Relaxed structures from a DFT study of the aqueous oxidation of the Si-Ge bond of SiH2(GeH3)-GeH3 (a cluster model of SiGe) by HO2⁻; 3 further explicit waters, multistep oxidation

They can include metastable forms and fragments. Learned potentials proposed many of the starting structures.

The reactants' complex (2 Ge, 15 H, 5 O and 1 Si atoms, charge -1, singlet), relaxed in B3LYP-D4 in a continuum of water:
23
pbc="F F F"
Ge -2.474 0.154 -0.478
Si -1.42 -1.944 -0.926
Ge 0.484 -2.447 0.431
O 2.456 0.965 0.836
O 1.082 1.188 0.384
O 1.207 0.47 -2.148
O -0.311 0.847 2.583
O 0.901 3.795 0.084
H -3.661 0.344 -1.451
H -1.525 1.352 -0.646
H -3.038 0.168 0.957
H -2.436 -3.009 -0.695
H -1.028 -2.017 -2.36
H 1.76 -1.752 -0.085
H 0.262 -2.034 1.899
H 0.748 -3.97 0.41
H 2.533 -0.004 0.807
H 1.142 0.732 -1.177
H 1.47 -0.461 -2.128
H -0.482 -0.105 2.627
H 0.21 0.966 1.726
H 1.135 3.966 -0.839
H 0.986 2.795 0.189

The products' complex (2 Ge, 15 H, 5 O and 1 Si atoms, charge -1, singlet), relaxed in B3LYP-D4 in a continuum of water:
23
pbc="F F F"
Ge 2.326 -1.319 1.653
Si 1.217 0.811 1.695
Ge -0.362 -1.889 -1.791
O 0.321 -0.211 -1.704
O -0.023 0.862 0.664
O -1.203 1.854 -2.769
O -2.163 -0.62 1.212
O -1.323 2.98 -0.184
H 2.873 -1.679 0.25
H 1.388 -2.48 2.064
H 3.536 -1.371 2.622
H 2.259 1.847 1.404
H 0.801 1.049 3.114
H -0.121 -2.585 -0.441
H -1.867 -1.789 -2.104
H 0.401 -2.57 -2.938
H -1.9 -1.532 1.025
H -0.664 1.073 -2.502
H 0.205 0.186 -0.782
H -1.346 -0.078 1.01
H -1.33 2.329 -1.918
H -2.201 2.943 0.224
H -0.825 2.19 0.196

An intermediate (2 Ge, 15 H, 5 O and 1 Si atoms, charge -1, singlet), relaxed in B3LYP-D4 in a continuum of water:
23
pbc="F F F"
Ge 2.597 -1.266 -2.212
Si 1.319 -0.583 -0.072
Ge -0.219 -2.405 -0.414
O 0.874 1.009 2.132
O 0.343 -0.163 1.439
O -2.764 2.251 0.282
O -0.203 3.087 0.733
O -2.323 -0.019 1.691
H 3.306 -2.669 -2.272
H 3.807 -0.31 -2.533
H 1.844 -1.259 -3.594
H 2.585 -0.75 0.698
H 1.1 0.76 -0.685
H -0.966 -2.199 -1.756
H -1.312 -2.674 0.655
H 0.569 -3.73 -0.574
H 0.474 1.766 1.623
H -2.698 1.402 0.794
H -3.422 2.783 0.754
H 0.243 3.072 -0.127
H -1.142 2.838 0.535
H -2.676 -0.838 1.311
H -1.334 -0.103 1.591
